Relaxed point defects in Si3N4 (P63/m)

Each is one defect in a periodic cell, named by the atoms that it adds and removes. Nearby atoms may have rearranged, and its site needn't be the most stable one. Unless it was free, the lattice is the bulk crystal's, which may come from another functional.

One interstitial Mn atom (MnN48Si36, net moment 3 μB), relaxed in r2SCAN with the lattice free:
85
Lattice="3.8015 -6.5819 -5.8369 -7.6007 -0.0002 -5.8353 3.8023 6.583 -5.8377" pbc="T T T"
N 2.417 -0.197 -15.362
N -1.039 2.194 -15.365
N -1.387 -1.979 -15.341
N 0.983 -2.146 -13.875
Si -2.208 -1.522 -13.878
Si 2.397 -1.121 -13.883
N -2.348 0.215 -13.873
Si -0.221 2.634 -13.892
Mn 0.102 0.12 -13.13
Si 0.214 -2.663 -12.393
N -1.368 -1.933 -12.399
N 2.366 -0.223 -12.384
Si -2.412 1.142 -12.386
Si 2.15 1.512 -12.385
N -0.989 2.146 -12.384
N -2.43 -4.612 -10.974
Si -4.019 -3.908 -10.969
N -3.807 -2.195 -10.955
Si 5.384 -1.519 -10.96
N 5.197 0.205 -10.961
N -2.791 4.409 -10.958
N -0.007 4.392 -10.95
Si -1.383 5.429 -10.966
N 1.021 -2.186 -10.927
N 3.798 -2.199 -10.942
Si -2.221 -1.517 -10.932
Si 2.42 -1.163 -10.922
N -2.414 0.204 -10.923
N 1.382 2.008 -10.898
Si -0.209 2.681 -10.917
Si -1.581 -5.06 -9.524
N 0.004 -4.385 -9.498
N 2.785 -4.413 -9.49
Si 0.205 -2.673 -9.476
N -1.382 -1.97 -9.48
N -5.22 -0.214 -9.488
N 2.385 -0.207 -9.469
Si -2.427 1.154 -9.472
Si 5.176 1.161 -9.509
Si 2.207 1.524 -9.464
N -3.808 2.192 -9.486
N -1.026 2.177 -9.467
N 3.797 2.193 -9.477
Si -3.602 3.906 -9.504
N 2.419 4.622 -9.487
N -2.418 -4.625 -8.067
Si 3.585 -3.912 -8.036
N -3.813 -2.218 -8.034
N 1.007 -2.181 -8.017
N 3.799 -2.192 -8.029
Si -2.227 -1.527 -8.023
Si -5.187 -1.168 -8.036
Si 2.408 -1.159 -8.017
N -2.403 0.202 -8.019
N 1.37 1.973 -8.008
Si -0.215 2.682 -8.016
N -0.021 4.401 -8.033
Si 1.576 5.068 -8.034
Si 1.357 -5.423 -6.578
N -0.035 -4.397 -6.563
N 2.769 -4.407 -6.587
Si 0.191 -2.684 -6.564
N -1.391 -1.973 -6.568
N -5.213 -0.211 -6.587
N 2.39 -0.21 -6.565
Si -2.424 1.154 -6.566
Si -5.394 1.513 -6.586
Si 2.209 1.515 -6.561
N -3.804 2.201 -6.572
N -1.026 2.181 -6.564
N 3.805 2.187 -6.566
Si 4.001 3.907 -6.578
N 2.415 4.611 -6.579
N 1.001 -2.175 -5.112
Si -2.216 -1.518 -5.109
Si 2.407 -1.159 -5.11
N -2.391 0.208 -5.112
N 1.371 1.961 -5.109
Si -0.213 2.667 -5.108
Si 0.199 -2.672 -3.652
Si -2.422 1.152 -3.655
Si 2.202 1.511 -3.654
N 1.008 -2.183 -2.194
N -2.409 0.209 -2.196
N 1.372 1.972 -2.2
